Relaxed surfaces of WHf2Si2 (P4/mbm)

Miller indices refer to the conventional cell with roughly a = 6.6 Å, c = 3.8 Å. A slab's termination, or an adsorbate's site, needn't be the most stable one. Unless it was free, the lattice is the bulk crystal's, which may come from another functional.

A (201) slab (20 Hf, 20 Si and 10 W atoms), relaxed in r2SCAN:
50
Lattice="6.6449 0 0 0 10.0015 0 0 0 26.2023" pbc="T T F"
Si 4.261 3.387 7.427
Si 5.706 8.387 7.427
Hf 4.439 0.635 7.918
Hf 5.529 5.635 7.918
W 6.588 2.962 8.38
W 3.379 7.963 8.38
Hf 1.173 0 8.544
Si 2.419 2.316 8.539
Hf 2.15 5 8.544
Si 0.904 7.317 8.539
Si 5.818 1.186 10.01
Si 4.149 6.187 10.01
Hf 4.442 3.417 10.26
Hf 5.526 8.418 10.26
W 3.325 0.583 10.58
W 6.642 5.584 10.58
Hf 1.196 2.757 10.981
Hf 2.127 7.758 10.981
Si 0.849 0.034 11.252
Si 2.474 5.035 11.252
Si 5.802 3.943 12.461
Si 4.165 8.944 12.461
Hf 5.499 1.205 12.737
Hf 4.469 6.206 12.737
W 3.322 3.379 13.101
W 0 8.38 13.101
Hf 2.176 0.553 13.465
Hf 1.146 5.553 13.465
Si 0.843 2.815 13.741
Si 2.48 7.816 13.741
Si 4.171 1.723 14.951
Si 5.796 6.724 14.951
Hf 5.449 4.001 15.221
Hf 4.518 9.002 15.221
W 0.003 1.175 15.623
W 3.32 6.176 15.623
Hf 2.203 3.341 15.943
Hf 1.119 8.342 15.943
Si 2.496 0.572 16.192
Si 0.827 5.572 16.192
Hf 4.495 1.758 17.658
Si 4.226 4.442 17.663
Hf 5.472 6.759 17.658
Si 5.741 9.443 17.663
W 0.057 3.796 17.822
W 3.266 8.797 17.822
Hf 1.116 1.123 18.285
Hf 2.206 6.124 18.285
Si 2.384 3.372 18.776
Si 0.939 8.373 18.776

A (211) slab (40 Hf, 40 Si and 20 W atoms), relaxed in r2SCAN:
100
Lattice="10.0015 0 0 -4.4148 14.1874 0 0 0 26.6302" pbc="T T F"
W 0.593 0.195 8.029
Si 0.077 13.644 8.245
Si 3.335 2.904 8.304
Si 7.277 6.577 8.272
Si 6.131 9.952 8.304
Hf -0.124 6.084 8.418
Hf 2.692 13.18 8.427
Si 8.297 1.515 8.593
Hf -2.122 12.124 8.64
Hf 5.059 5.164 8.723
Si 1.081 8.61 8.731
Si 5.109 12.097 8.73
Hf 0.551 2.944 8.796
Si 2.293 4.967 8.82
Hf 3.412 9.96 8.825
W 7.899 4.062 8.898
W 0.726 11.149 8.89
Hf 5.587 1.809 9.165
Hf -1.604 8.896 9.163
W 2.543 0.774 9.544
W 5.648 7.972 9.862
Hf 2.772 7.015 10.479
Hf 5.493 14.057 10.603
Si 7.235 0.342 10.705
Si 6.158 3.841 10.746
Si 0.055 7.426 10.69
Si -1.038 10.932 10.734
Hf 7.759 6.103 10.94
Hf 0.548 13.187 10.931
Hf 3.418 3.67 11.047
W 0.577 4.851 10.954
Hf 6.208 10.744 11.037
W 3.355 11.934 10.952
Si 1.172 2.276 11.241
Si 5.032 5.892 11.308
Si 3.968 9.379 11.273
Si -2.179 12.971 11.267
Hf 8.423 2.681 11.399
Hf 1.212 9.764 11.394
W 5.642 1.768 12.201
W -1.621 8.846 12.165
Hf 2.772 0.8 12.896
Si 0.039 1.152 13.048
Si -1.066 4.704 13.01
Hf 5.553 7.887 12.953
Si 2.814 8.236 13.033
Si 1.722 11.788 13.014
Hf 0.55 6.911 13.222
Hf 3.357 13.997 13.248
W 3.379 5.72 13.315
W -3.829 12.814 13.315
Hf 6.209 4.529 13.408
Hf -1.013 11.63 13.382
Si 3.944 3.203 13.598
Si 7.824 6.736 13.621
Si 6.719 10.288 13.582
Si 0.622 13.839 13.616
Hf 1.205 3.553 13.677
Hf 3.986 10.639 13.734
W 1.117 9.672 14.429
W 8.38 2.594 14.465
Hf 5.547 1.676 15.236
Hf -1.665 8.759 15.232
Si 1.727 5.548 15.322
Si 2.791 2.061 15.357
Si 5.586 9.164 15.389
Si 4.523 12.656 15.363
Hf 0.551 0.696 15.593
Hf 3.341 7.77 15.583
Hf -1.001 5.337 15.69
W 6.182 6.589 15.676
Hf 1.796 12.44 15.7
W -1.011 13.693 15.678
Si 7.797 0.508 15.896
Si 6.704 4.014 15.94
Si 0.6 7.598 15.884
Si -0.476 11.098 15.925
Hf -3.149 11.57 16.028
Hf 3.987 4.425 16.152
W 1.11 3.468 16.768
W 4.215 10.666 17.086
Hf 8.363 2.544 17.467
Hf 1.171 9.631 17.465
W 6.032 0.291 17.74
W -1.141 7.378 17.732
Hf 3.347 1.48 17.805
Si 4.465 6.473 17.811
Hf 6.207 8.496 17.834
Si 5.677 2.83 17.9
Hf 1.699 6.276 17.907
Si -2.765 13.53 17.9
Si -1.539 9.925 18.037
Hf 4.466 13.503 17.99
Hf 6.883 5.356 18.212
Hf -0.348 12.447 18.203
Si 0.627 1.488 18.327
Si 3.423 8.536 18.327
Si -0.519 4.863 18.359
Si 2.267 11.984 18.385
W 6.166 11.245 18.601

A (111) slab (32 Hf, 32 Si and 16 W atoms), relaxed in r2SCAN:
80
Lattice="9.3973 0 0 0 12.0077 0 0 0 26.6999" pbc="T T F"
Si 1.172 10.082 7.563
Si 3.527 10.082 7.563
Hf 2.349 0.578 8.074
Si 2.349 3.318 8.13
Hf 7.048 6.79 8.13
Si 7.048 9.406 8.201
Hf 5.363 11.348 8.994
Hf 8.733 11.348 8.994
Hf 0.674 5.264 9.053
Hf 4.025 5.264 9.053
W 4.758 8.444 9.097
W 9.338 8.444 9.097
W 0.067 2.43 9.167
W 4.632 2.43 9.167
Si 7.048 1.531 9.285
Si 2.349 7.473 9.29
Hf 7.048 4.097 9.96
Hf 2.349 10.053 10.074
Si 1.16 0.508 10.462
Si 3.539 0.508 10.462
Si 5.85 6.53 10.455
Si 8.246 6.53 10.455
Hf 2.349 2.97 10.854
Hf 7.048 8.983 10.894
Si 2.349 5.628 11.122
Si 7.048 11.628 11.103
Hf 5.422 1.681 11.85
Hf 8.674 1.681 11.85
W 0.006 4.659 11.861
W 4.693 4.659 11.861
Hf 0.725 7.66 11.894
Hf 3.974 7.66 11.894
W 4.704 10.668 11.884
W 9.392 10.668 11.884
Si 7.048 3.769 12.579
Si 2.349 9.748 12.644
Hf 7.048 6.385 12.942
Hf 2.349 0.365 12.956
Si 1.147 2.813 13.341
Si 3.552 2.813 13.341
Si 5.845 8.82 13.359
Si 8.251 8.82 13.359
Hf 7.048 11.268 13.744
Hf 2.349 5.248 13.758
Si 7.048 1.885 14.055
Si 2.349 7.864 14.121
W 0.005 0.965 14.816
W 4.693 0.965 14.816
Hf 5.423 3.973 14.806
Hf 8.673 3.973 14.806
W 4.705 6.974 14.839
W 9.391 6.974 14.839
Hf 0.724 9.952 14.849
Hf 3.975 9.952 14.849
Si 2.349 0.005 15.596
Si 7.048 6.005 15.578
Hf 2.349 2.65 15.806
Hf 7.048 8.664 15.846
Si 1.151 5.103 16.245
Si 3.548 5.103 16.245
Si 5.858 11.125 16.237
Si 8.238 11.125 16.237
Hf 7.048 1.58 16.626
Hf 2.349 7.536 16.739
Si 7.048 4.16 17.41
Si 2.349 10.103 17.414
W 4.766 9.203 17.533
W 9.33 9.203 17.533
W 0.059 3.189 17.603
W 4.64 3.189 17.603
Hf 5.373 6.369 17.647
Hf 8.723 6.369 17.647
Hf 0.664 0.285 17.706
Hf 4.034 0.285 17.706
Si 2.349 2.228 18.499
Hf 2.349 4.843 18.57
Si 7.048 8.315 18.57
Hf 7.048 11.056 18.626
Si 5.871 1.551 19.136
Si 8.225 1.551 19.136

A (221) slab (24 Hf, 24 Si and 12 W atoms), relaxed in r2SCAN with the first 24 atoms held:
60
Lattice="9.3973 0 0 4.6987 8.8291 0 0 0 26.9115" pbc="T T F"
Si 2.349 1.938 11.501
Hf 3.988 4.16 11.478
Hf 10.108 4.16 11.478
Si 11.747 6.381 11.455
Hf 7.048 8.196 12.08
W 4.699 1.327 12.473
W 9.397 1.327 12.473
Si 5.847 5.742 12.473
Si 8.249 5.742 12.473
Hf 7.048 3.288 12.865
Si 7.048 0.716 13.445
Si 11.747 5.103 13.49
Hf 3.988 7.324 13.467
Hf 10.108 7.324 13.467
Hf 2.349 2.531 14.069
Si 1.148 0.077 14.462
Si 3.551 0.077 14.462
W 4.699 4.492 14.462
W 9.397 4.492 14.462
Hf 7.048 6.452 14.854
Si 7.048 3.881 15.434
Hf 5.41 1.659 15.456
Hf 8.686 1.659 15.456
Si 11.747 8.267 15.479
Si 7.048 4.461 7.377
Hf 5.389 6.482 7.766
Hf 8.707 6.482 7.766
Hf 7.048 1.966 8.244
Si 10.565 8.276 8.372
Si 12.928 8.276 8.372
W 4.756 3.975 8.699
W 9.34 3.975 8.699
Hf 11.747 5.803 8.9
Si 2.349 3.144 9.095
Si 7.048 7.703 9.424
Hf 0.671 0.984 9.577
Hf 4.027 0.984 9.577
Hf 7.048 5.057 10.107
Si 5.856 2.6 10.525
Si 8.24 2.6 10.525
W 4.693 6.988 10.479
W 9.403 6.988 10.479
Hf 7.048 0.116 10.85
Hf 11.747 5.7 16.04
Si 3.561 3.239 16.421
Si 10.535 3.239 16.421
W 4.693 7.725 16.528
W 9.403 7.725 16.528
Hf 2.349 0.744 16.847
Hf 5.395 4.87 17.366
Hf 8.701 4.87 17.366
Si 7.048 6.976 17.533
Si 7.048 2.67 17.849
Hf 7.048 0.028 17.963
W 4.582 1.855 18.241
W 9.514 1.855 18.241
Si 3.549 6.441 18.477
Si 10.547 6.441 18.477
Hf 2.349 3.975 18.675
Si 2.349 1.453 19.399

A (301) slab (24 Hf, 24 Si and 12 W atoms), relaxed in r2SCAN:
60
Lattice="6.6449 0 0 0 13.0335 0 0 0 26.9417" pbc="T T F"
Si 4.229 10.396 7.538
Hf 1.96 11.949 8.348
Si 5.704 5.203 8.358
Hf 4.429 7.552 8.427
W 6.526 9.928 8.499
Si 2.398 9.333 8.713
Hf 1.183 7.005 9.148
Si 4.236 0.213 9.288
Hf 5.57 2.523 9.353
W 3.388 4.966 9.372
Si 0.923 4.329 9.626
Hf 2.145 2.009 10.112
W 6.642 12.852 10.184
Hf 4.428 10.676 10.272
Si 5.827 8.443 10.389
Si 2.495 12.479 10.878
W 3.329 7.943 11.034
Hf 5.535 5.744 11.119
Hf 1.196 10.185 11.058
Si 4.16 3.492 11.283
Si 0.86 7.534 11.803
W 0.017 3.03 11.982
Hf 2.141 5.232 11.952
Hf 4.478 0.835 12.09
Si 5.819 11.605 12.307
Si 2.492 2.607 12.769
Hf 1.181 0.333 12.98
W 3.33 11.195 13.033
Hf 5.521 8.962 13.072
Si 4.179 6.688 13.177
Si 0.857 10.737 13.764
W 0.008 6.23 13.909
Hf 2.199 8.463 13.87
Hf 4.503 4.059 13.961
Si 5.814 1.785 14.173
Si 2.497 5.82 14.635
Hf 1.156 3.557 14.851
W 3.339 1.362 14.96
Hf 5.464 12.193 14.99
Si 4.183 9.891 15.138
Si 0.837 0.9 15.658
Hf 2.212 11.681 15.822
Hf 4.518 7.24 15.884
W 0.006 9.483 15.907
Si 5.817 4.946 16.064
Si 2.504 8.982 16.553
Hf 1.105 6.749 16.67
Hf 5.467 2.383 16.83
W 3.32 4.573 16.757
Si 4.245 0.063 17.316
Hf 2.248 1.868 17.588
W 0.065 12.459 17.569
Si 0.913 4.179 17.654
Hf 4.505 10.42 17.793
Si 5.72 8.093 18.228
W 3.203 7.498 18.443
Hf 1.107 9.873 18.514
Hf 5.282 5.476 18.594
Si 2.382 12.222 18.583
Si 0.906 7.029 19.403
